Relaxed structures from a DFT study of a neutral Sn atom on Ga's site in clean GaN(10-10)

They can include metastable forms and reference structures, such as a clean host or a free molecule. Learned potentials proposed many of the starting structures, and made any amorphous part.

A slab (Ga79H16N80Sn, net moment 1 μB), relaxed in r2SCAN+rVV10 with the first 48 atoms held:
176
Lattice="12.7076 0 0 0 10.3482 0 0 0 27.5" pbc="T T F"
H 0 4.658 6
H 3.177 4.658 6
H 6.354 4.658 6
H 9.531 4.658 6
H 0 9.832 6
H 3.177 9.832 6
H 6.354 9.832 6
H 9.531 9.832 6
H 0 2.281 6.529
H 3.177 2.281 6.529
H 6.354 2.281 6.529
H 9.531 2.281 6.529
H 0 7.455 6.529
H 3.177 7.455 6.529
H 6.354 7.455 6.529
H 9.531 7.455 6.529
Ga 0 0 7.483
Ga 3.177 0 7.483
Ga 6.354 0 7.483
Ga 9.531 0 7.483
N 0 1.949 7.483
N 3.177 1.949 7.483
N 6.354 1.949 7.483
N 9.531 1.949 7.483
Ga 0 5.174 7.483
Ga 3.177 5.174 7.483
Ga 6.354 5.174 7.483
Ga 9.531 5.174 7.483
N 0 7.123 7.483
N 3.177 7.123 7.483
N 6.354 7.123 7.483
N 9.531 7.123 7.483
Ga 1.589 2.587 8.4
Ga 4.765 2.587 8.4
Ga 7.942 2.587 8.4
Ga 11.119 2.587 8.4
N 1.589 4.536 8.4
N 4.765 4.536 8.4
N 7.942 4.536 8.4
N 11.119 4.536 8.4
Ga 1.589 7.761 8.4
Ga 4.765 7.761 8.4
Ga 7.942 7.761 8.4
Ga 11.119 7.761 8.4
N 1.589 9.71 8.4
N 4.765 9.71 8.4
N 7.942 9.71 8.4
N 11.119 9.71 8.4
N 1.59 1.935 10.224
N 4.764 1.935 10.224
N 7.942 1.929 10.218
N 11.12 1.929 10.218
Ga 1.577 5.148 10.231
Ga 4.777 5.148 10.231
Ga 7.946 5.147 10.234
Ga 11.115 5.147 10.234
N 1.58 7.104 10.216
N 4.774 7.104 10.216
N 7.943 7.106 10.218
N 11.119 7.106 10.218
Ga 1.558 10.331 10.21
Ga 4.796 10.331 10.21
Ga 7.95 10.321 10.233
Ga 11.111 10.321 10.233
Ga 3.177 2.612 11.127
Ga 3.177 7.696 11.136
N 3.177 9.662 11.083
Ga 6.361 2.573 11.158
Ga 9.531 2.57 11.157
Ga 12.7 2.573 11.158
N 3.177 4.545 11.161
N 6.357 4.517 11.163
N 9.531 4.517 11.163
N 12.705 4.517 11.163
Ga 6.361 7.742 11.158
Ga 9.531 7.74 11.158
Ga 12.7 7.742 11.158
N -0.001 9.695 11.17
N 6.355 9.695 11.17
N 9.531 9.69 11.166
N 0 1.929 12.991
N 6.354 1.929 12.991
N 9.531 1.924 12.985
N 3.177 2.024 12.992
Ga 6.369 5.148 13.004
Ga 9.531 5.146 13.006
Ga 12.693 5.148 13.004
Ga 3.177 5.156 13.012
N 3.177 7.128 12.994
N 6.367 7.097 12.984
N 9.531 7.097 12.986
N 12.695 7.097 12.984
Sn 3.177 10.315 13.026
Ga 6.409 10.33 13.008
Ga 9.531 10.323 13.009
Ga 12.653 10.33 13.008
Ga 1.553 2.608 13.94
Ga 4.801 2.609 13.94
Ga 7.952 2.568 13.922
Ga 11.11 2.568 13.922
N 1.583 4.54 13.922
N 4.771 4.541 13.922
N 7.945 4.511 13.92
N 11.116 4.511 13.92
Ga 1.56 7.689 13.937
Ga 4.795 7.689 13.937
Ga 7.952 7.735 13.922
Ga 11.11 7.735 13.922
N 7.959 9.683 13.93
N 11.103 9.683 13.93
N 1.5 9.653 13.974
N 4.855 9.653 13.974
N 1.586 1.919 15.753
N 4.768 1.919 15.752
N 7.944 1.915 15.752
N 11.118 1.915 15.752
Ga 1.585 5.135 15.801
Ga 4.769 5.135 15.801
Ga 7.945 5.133 15.785
Ga 11.117 5.133 15.785
N 1.585 7.089 15.768
N 4.769 7.089 15.768
N 7.944 7.09 15.752
N 11.118 7.09 15.752
Ga 1.564 10.317 15.844
Ga 4.79 10.317 15.844
Ga 7.951 10.309 15.795
Ga 11.111 10.309 15.795
Ga 3.177 2.576 16.656
Ga 6.363 2.575 16.658
Ga 9.531 2.573 16.653
Ga 12.699 2.575 16.659
N 3.177 4.51 16.679
N 6.358 4.51 16.681
N 9.531 4.51 16.679
N 12.704 4.51 16.681
Ga 3.177 7.747 16.657
Ga 6.363 7.744 16.661
Ga 9.531 7.745 16.653
Ga 12.699 7.744 16.661
N 3.177 9.688 16.678
N 6.371 9.682 16.702
N 9.531 9.683 16.691
N 12.691 9.682 16.702
N 3.177 1.891 18.53
N 6.356 1.89 18.535
N 9.531 1.889 18.532
N 12.706 1.89 18.535
N 3.177 7.066 18.531
N 6.357 7.064 18.536
N 9.531 7.064 18.531
N 12.705 7.064 18.536
Ga 3.177 5.121 18.626
Ga 6.357 5.12 18.627
Ga 9.531 5.12 18.621
Ga 12.705 5.12 18.627
Ga 3.177 10.296 18.64
Ga 6.363 10.295 18.646
Ga 9.531 10.293 18.634
Ga 12.699 10.295 18.646
Ga 1.588 2.698 19.208
Ga 4.766 2.698 19.206
Ga 7.945 2.699 19.206
Ga 11.117 2.699 19.206
Ga 1.587 7.868 19.208
Ga 4.767 7.869 19.206
Ga 7.945 7.871 19.207
Ga 11.116 7.871 19.208
N 1.588 4.499 19.411
N 4.766 4.499 19.411
N 7.944 4.499 19.415
N 11.117 4.499 19.415
N 1.588 9.67 19.415
N 4.767 9.67 19.415
N 7.947 9.67 19.433
N 11.115 9.67 19.433

A slab (Ga79H16N80Sn, net moment 1 μB), relaxed in r2SCAN+rVV10 with the first 48 atoms held:
176
Lattice="12.7076 0 0 0 10.3482 0 0 0 27.5" pbc="T T F"
H 0 4.658 6
H 3.177 4.658 6
H 6.354 4.658 6
H 9.531 4.658 6
H 0 9.832 6
H 3.177 9.832 6
H 6.354 9.832 6
H 9.531 9.832 6
H 0 2.281 6.529
H 3.177 2.281 6.529
H 6.354 2.281 6.529
H 9.531 2.281 6.529
H 0 7.455 6.529
H 3.177 7.455 6.529
H 6.354 7.455 6.529
H 9.531 7.455 6.529
Ga 0 0 7.483
Ga 3.177 0 7.483
Ga 6.354 0 7.483
Ga 9.531 0 7.483
N 0 1.949 7.483
N 3.177 1.949 7.483
N 6.354 1.949 7.483
N 9.531 1.949 7.483
Ga 0 5.174 7.483
Ga 3.177 5.174 7.483
Ga 6.354 5.174 7.483
Ga 9.531 5.174 7.483
N 0 7.123 7.483
N 3.177 7.123 7.483
N 6.354 7.123 7.483
N 9.531 7.123 7.483
Ga 1.589 2.587 8.4
Ga 4.765 2.587 8.4
Ga 7.942 2.587 8.4
Ga 11.119 2.587 8.4
N 1.589 4.536 8.4
N 4.765 4.536 8.4
N 7.942 4.536 8.4
N 11.119 4.536 8.4
Ga 1.589 7.761 8.4
Ga 4.765 7.761 8.4
Ga 7.942 7.761 8.4
Ga 11.119 7.761 8.4
N 1.589 9.71 8.4
N 4.765 9.71 8.4
N 7.942 9.71 8.4
N 11.119 9.71 8.4
N 1.587 1.931 10.218
N 4.765 1.932 10.22
N 7.944 1.932 10.219
N 11.119 1.931 10.219
Ga 1.585 5.147 10.23
Ga 4.765 5.148 10.23
Ga 7.946 5.147 10.229
Ga 11.12 5.147 10.231
N 1.586 7.104 10.217
N 4.765 7.106 10.218
N 7.944 7.105 10.217
N 11.119 7.105 10.217
Ga 1.581 10.323 10.226
Ga 4.765 10.325 10.226
Ga 7.95 10.324 10.226
Ga 11.12 10.322 10.232
Ga 3.174 2.574 11.146
Ga 6.356 2.574 11.145
Ga 3.173 7.743 11.142
Ga 6.357 7.744 11.141
Ga 9.533 7.744 11.149
Ga 12.706 7.744 11.15
N 3.173 9.691 11.146
N 6.358 9.692 11.146
Ga 9.533 2.571 11.153
Ga 12.706 2.571 11.153
N -0.001 4.518 11.158
N 3.177 4.519 11.156
N 6.355 4.519 11.156
N 9.531 4.518 11.158
N -0.001 9.692 11.161
N 9.531 9.693 11.161
N 0.001 1.927 12.984
N 3.178 1.933 12.985
N 6.352 1.934 12.986
N 9.532 1.928 12.986
Ga 12.705 5.149 12.996
Ga 3.165 5.151 12.99
Ga 6.364 5.153 12.988
Ga 9.535 5.15 12.994
N -0.001 7.103 12.981
N 3.169 7.103 12.976
N 6.363 7.104 12.976
N 9.531 7.104 12.98
Ga 3.146 10.334 12.962
Ga 6.382 10.335 12.962
Ga 9.54 10.327 12.996
Ga 12.701 10.326 12.997
N 4.765 9.668 13.834
Ga 1.583 2.572 13.913
Ga 4.762 2.609 13.878
Ga 7.948 2.573 13.904
Ga 11.124 2.569 13.913
N 1.587 4.516 13.905
N 4.767 4.543 13.902
N 7.944 4.517 13.906
N 11.118 4.516 13.905
Ga 1.582 7.744 13.902
Ga 4.765 7.703 13.878
Ga 7.949 7.746 13.899
Ga 11.12 7.743 13.903
N 1.589 9.694 13.916
N 7.941 9.696 13.915
N 11.119 9.69 13.917
N 1.59 1.922 15.744
N 7.941 1.928 15.748
N 11.128 1.924 15.746
N 1.575 7.09 15.732
N 4.767 7.124 15.742
N 7.955 7.095 15.733
N 11.117 7.091 15.735
N 4.758 2.022 15.751
Ga 1.574 5.133 15.765
Ga 4.76 5.142 15.768
Ga 7.957 5.139 15.76
Ga 11.124 5.131 15.765
Ga 1.535 10.322 15.775
Sn 4.755 10.315 15.795
Ga 7.993 10.325 15.768
Ga 11.125 10.321 15.778
Ga 9.547 2.58 16.637
Ga 3.147 7.701 16.647
Ga 6.38 7.705 16.643
Ga 9.542 7.753 16.627
Ga 12.698 7.75 16.63
Ga 0.016 2.575 16.684
Ga 3.116 2.619 16.705
Ga 6.379 2.624 16.653
N 3.173 4.544 16.66
N 6.36 4.548 16.665
N 9.532 4.516 16.663
N 12.703 4.511 16.656
N 3.086 9.652 16.728
N 6.44 9.66 16.724
N 9.544 9.69 16.682
N 12.692 9.685 16.685
N 0.016 1.905 18.527
N 3.167 1.909 18.526
N 6.361 1.908 18.527
N 9.532 1.9 18.525
N 3.181 7.06 18.519
N 6.361 7.077 18.526
N 9.531 7.074 18.51
N 12.697 7.057 18.5
Ga 0.017 5.097 18.601
Ga 3.154 5.103 18.621
Ga 6.353 5.13 18.617
Ga 9.541 5.126 18.599
Ga 0.001 10.327 18.642
Ga 9.544 10.307 18.624
Ga 3.14 10.341 18.708
Ga 6.378 10.321 18.686
Ga 4.744 2.712 19.17
Ga 7.956 2.726 19.17
Ga 11.146 2.706 19.169
Ga 1.576 7.853 19.161
Ga 4.758 7.885 19.152
Ga 7.955 7.889 19.167
Ga 11.128 7.883 19.157
N 1.584 4.505 19.382
N 4.769 4.508 19.39
N 7.947 4.518 19.397
N 11.118 4.504 19.389
N 1.569 9.639 19.427
N 4.765 9.678 19.388
N 7.962 9.678 19.438
N 11.12 9.671 19.416
Ga 1.579 2.644 19.586

A slab (Ga79H16N80Sn, net moment 1 μB), relaxed in r2SCAN+rVV10 with the first 48 atoms held:
176
Lattice="12.7076 0 0 0 10.3482 0 0 0 27.5" pbc="T T F"
H 0 4.658 6
H 3.177 4.658 6
H 6.354 4.658 6
H 9.531 4.658 6
H 0 9.832 6
H 3.177 9.832 6
H 6.354 9.832 6
H 9.531 9.832 6
H 0 2.281 6.529
H 3.177 2.281 6.529
H 6.354 2.281 6.529
H 9.531 2.281 6.529
H 0 7.455 6.529
H 3.177 7.455 6.529
H 6.354 7.455 6.529
H 9.531 7.455 6.529
Ga 0 0 7.483
Ga 3.177 0 7.483
Ga 6.354 0 7.483
Ga 9.531 0 7.483
N 0 1.949 7.483
N 3.177 1.949 7.483
N 6.354 1.949 7.483
N 9.531 1.949 7.483
Ga 0 5.174 7.483
Ga 3.177 5.174 7.483
Ga 6.354 5.174 7.483
Ga 9.531 5.174 7.483
N 0 7.123 7.483
N 3.177 7.123 7.483
N 6.354 7.123 7.483
N 9.531 7.123 7.483
Ga 1.589 2.587 8.4
Ga 4.765 2.587 8.4
Ga 7.942 2.587 8.4
Ga 11.119 2.587 8.4
N 1.589 4.536 8.4
N 4.765 4.536 8.4
N 7.942 4.536 8.4
N 11.119 4.536 8.4
Ga 1.589 7.761 8.4
Ga 4.765 7.761 8.4
Ga 7.942 7.761 8.4
Ga 11.119 7.761 8.4
N 1.589 9.71 8.4
N 4.765 9.71 8.4
N 7.942 9.71 8.4
N 11.119 9.71 8.4
N 1.59 1.935 10.224
N 4.763 1.935 10.224
N 7.942 1.93 10.218
N 11.12 1.929 10.218
Ga 1.577 5.148 10.231
Ga 4.777 5.148 10.231
Ga 7.946 5.147 10.233
Ga 11.116 5.147 10.234
N 1.58 7.104 10.216
N 4.774 7.104 10.216
N 7.943 7.106 10.217
N 11.119 7.106 10.217
Ga 1.557 10.331 10.21
Ga 4.796 10.331 10.21
Ga 7.95 10.322 10.234
Ga 11.112 10.321 10.234
Ga 3.177 2.611 11.129
Ga 3.177 7.697 11.136
N 3.177 9.664 11.085
Ga 6.361 2.573 11.16
Ga 9.531 2.57 11.159
Ga 12.7 2.573 11.16
N 3.177 4.544 11.159
N 6.357 4.517 11.159
N 9.53 4.517 11.159
N 12.705 4.517 11.16
Ga 6.361 7.743 11.157
Ga 9.531 7.741 11.157
Ga 12.7 7.743 11.158
N 0 9.695 11.168
N 6.354 9.695 11.168
N 9.531 9.69 11.165
N 0.001 1.928 12.989
N 6.352 1.93 12.99
N 9.532 1.925 12.986
N 3.176 2.019 12.991
Ga 6.368 5.147 13.001
Ga 9.531 5.144 13.003
Ga 12.694 5.146 13.003
Ga 3.176 5.155 13.011
N 3.177 7.129 12.991
N 6.366 7.097 12.981
N 9.53 7.096 12.982
N 12.695 7.096 12.981
Sn 3.176 10.315 13.028
Ga 6.408 10.332 13.008
Ga 9.532 10.323 13.009
Ga 12.653 10.331 13.009
Ga 1.553 2.607 13.949
Ga 4.797 2.607 13.947
Ga 7.952 2.567 13.923
Ga 11.114 2.566 13.93
N 1.583 4.538 13.914
N 4.772 4.539 13.913
N 7.945 4.511 13.913
N 11.115 4.51 13.911
Ga 1.559 7.689 13.935
Ga 4.794 7.69 13.933
Ga 7.952 7.736 13.917
Ga 11.109 7.735 13.919
N 7.958 9.683 13.927
N 11.103 9.682 13.927
N 1.501 9.653 13.97
N 4.853 9.654 13.97
N 1.587 1.914 15.748
N 7.944 7.088 15.745
N 11.116 7.085 15.743
N 4.76 1.922 15.753
N 7.944 1.916 15.752
N 11.127 1.917 15.752
Ga 1.585 5.128 15.801
Ga 4.765 5.128 15.795
Ga 7.945 5.13 15.78
Ga 11.121 5.125 15.78
N 1.585 7.085 15.759
N 4.771 7.085 15.758
Ga 4.784 10.323 15.848
Ga 7.951 10.31 15.794
Ga 11.117 10.315 15.798
Ga 1.563 10.317 15.851
Ga 9.54 2.57 16.648
Ga 3.177 7.747 16.646
Ga 6.362 7.745 16.647
Ga 9.533 7.745 16.64
Ga 0.016 2.568 16.699
Ga 3.152 2.57 16.696
Ga 6.354 2.572 16.653
N 3.179 4.505 16.66
N 6.359 4.508 16.669
N 9.53 4.508 16.668
N 12.702 4.504 16.662
Ga 12.697 7.743 16.651
N 3.178 9.683 16.671
N 6.37 9.682 16.695
N 9.531 9.682 16.685
N 12.69 9.677 16.697
N 0.013 1.895 18.534
N 3.165 1.896 18.53
N 6.357 1.892 18.533
N 9.53 1.89 18.531
N 3.187 7.049 18.507
N 12.695 7.046 18.513
N 6.358 7.063 18.522
N 9.53 7.063 18.518
Ga 0.016 5.089 18.618
Ga 3.159 5.09 18.617
Ga 6.352 5.116 18.616
Ga 9.537 5.116 18.612
Ga 6.359 10.298 18.644
Ga 9.536 10.296 18.633
Ga 0 10.317 18.661
Ga 3.169 10.319 18.657
Ga 4.743 2.696 19.176
Ga 7.946 2.71 19.173
Ga 11.142 2.695 19.18
Ga 1.587 7.842 19.156
Ga 4.76 7.872 19.163
Ga 7.946 7.878 19.169
Ga 11.124 7.873 19.17
N 1.589 4.492 19.38
N 4.768 4.495 19.392
N 7.944 4.504 19.4
N 11.116 4.493 19.396
N 1.588 9.631 19.39
N 4.766 9.663 19.407
N 7.947 9.668 19.422
N 11.116 9.662 19.425
Ga 1.588 2.629 19.577
